Relaxed crystal structures

LuCuO3 (Pnma), relaxed in r2SCAN+U:
{"group": "Pnma", "cell": {"a": 6.158, "b": 6.869, "c": 5.135}, "sites": [["Lu", "4c", 0.1044, 0.25, 0.4766], ["Cu", "4a", 0, 0, 0], ["O", "4c", 0.4479, 0.25, 0.6295], ["O", "8d", 0.1525, 0.5525, 0.7021]]}

CuAuO2 (P21/c), relaxed in r2SCAN+U:
{"group": "P2_1/c", "cell": {"a": 4.981, "b": 3.954, "c": 5.508, "beta": 105.48}, "sites": [["Cu", "2a", 0, 0, 0], ["Au", "2d", 0.5, 0, 0.5], ["O", "4e", 0.2735, 0.2761, 0.209]]}

Cu4Pt3O8 (R-3m), relaxed in r2SCAN+U:
{"group": "R-3m", "cell": {"a": 6.143, "c": 17.199}, "sites": [["Cu", "3a", 0, 0, 0], ["Cu", "9e", 0.5, 0, 0], ["Pt", "9d", 0.5, 0, 0.5], ["O", "6c", 0, 0, 0.1094], ["O", "18h", 0.5091, 0.4909, 0.1063]]}

AgCuO2 (P21/c), relaxed in r2SCAN:
{"group": "P2_1/c", "cell": {"a": 5.833, "b": 3.278, "c": 5.1, "beta": 108.34}, "sites": [["Ag", "2a", 0, 0, 0], ["Cu", "2d", 0.5, 0, 0.5], ["O", "4e", 0.3172, 0.3376, 0.2207]]}

AgCuO2 (I41/a), relaxed in r2SCAN+U:
{"group": "I4_1/a", "origin": 2, "cell": {"a": 6.647, "c": 8.427}, "sites": [["Ag", "8c", 0, 0, 0], ["Cu", "8d", 0, 0, 0.5], ["O", "16f", 0.2763, 0.8378, 0.0407]]}

AgCuO2 (I41/a), relaxed in r2SCANh:
{"group": "I4_1/a", "origin": 2, "cell": {"a": 6.647, "c": 8.443}, "sites": [["Ag", "8c", 0, 0, 0], ["Cu", "8d", 0, 0, 0.5], ["O", "16f", 0.2786, 0.8441, 0.0464]]}

Ag3CuO4 (C2/c), relaxed in r2SCAN+U:
{"group": "C2/c", "cell": {"a": 9.622, "b": 8.867, "c": 6.785, "beta": 136.31}, "sites": [["Ag", "4a", 0, 0, 0], ["Ag", "4c", 0.25, 0.25, 0], ["Ag", "4d", 0.25, 0.25, 0.5], ["Cu", "4b", 0, 0.5, 0], ["O", "8f", 0.2786, 0.0337, 0.4341], ["O", "8f", 0.9262, 0.2972, 0.4205]]}

AgCuO2 (P2/m), relaxed in r2SCAN+U:
{"group": "P2/m", "cell": {"a": 4.237, "b": 5.334, "c": 4.511, "beta": 97.23}, "sites": [["Ag", "2m", 0.2477, 0, 0.7509], ["Cu", "2n", 0.2513, 0.5, 0.2529], ["O", "2i", 0, 0.2634, 0], ["O", "2l", 0.5, 0.2593, 0.5]]}

AgCuO2 (P63/mmc), relaxed in r2SCAN+U:
{"group": "P6_3/mmc", "cell": {"a": 2.965, "c": 12.305}, "sites": [["Cu", "2a", 0, 0, 0], ["Ag", "2c", "1/3", "2/3", 0.25], ["O", "4f", "1/3", "2/3", 0.0825]]}
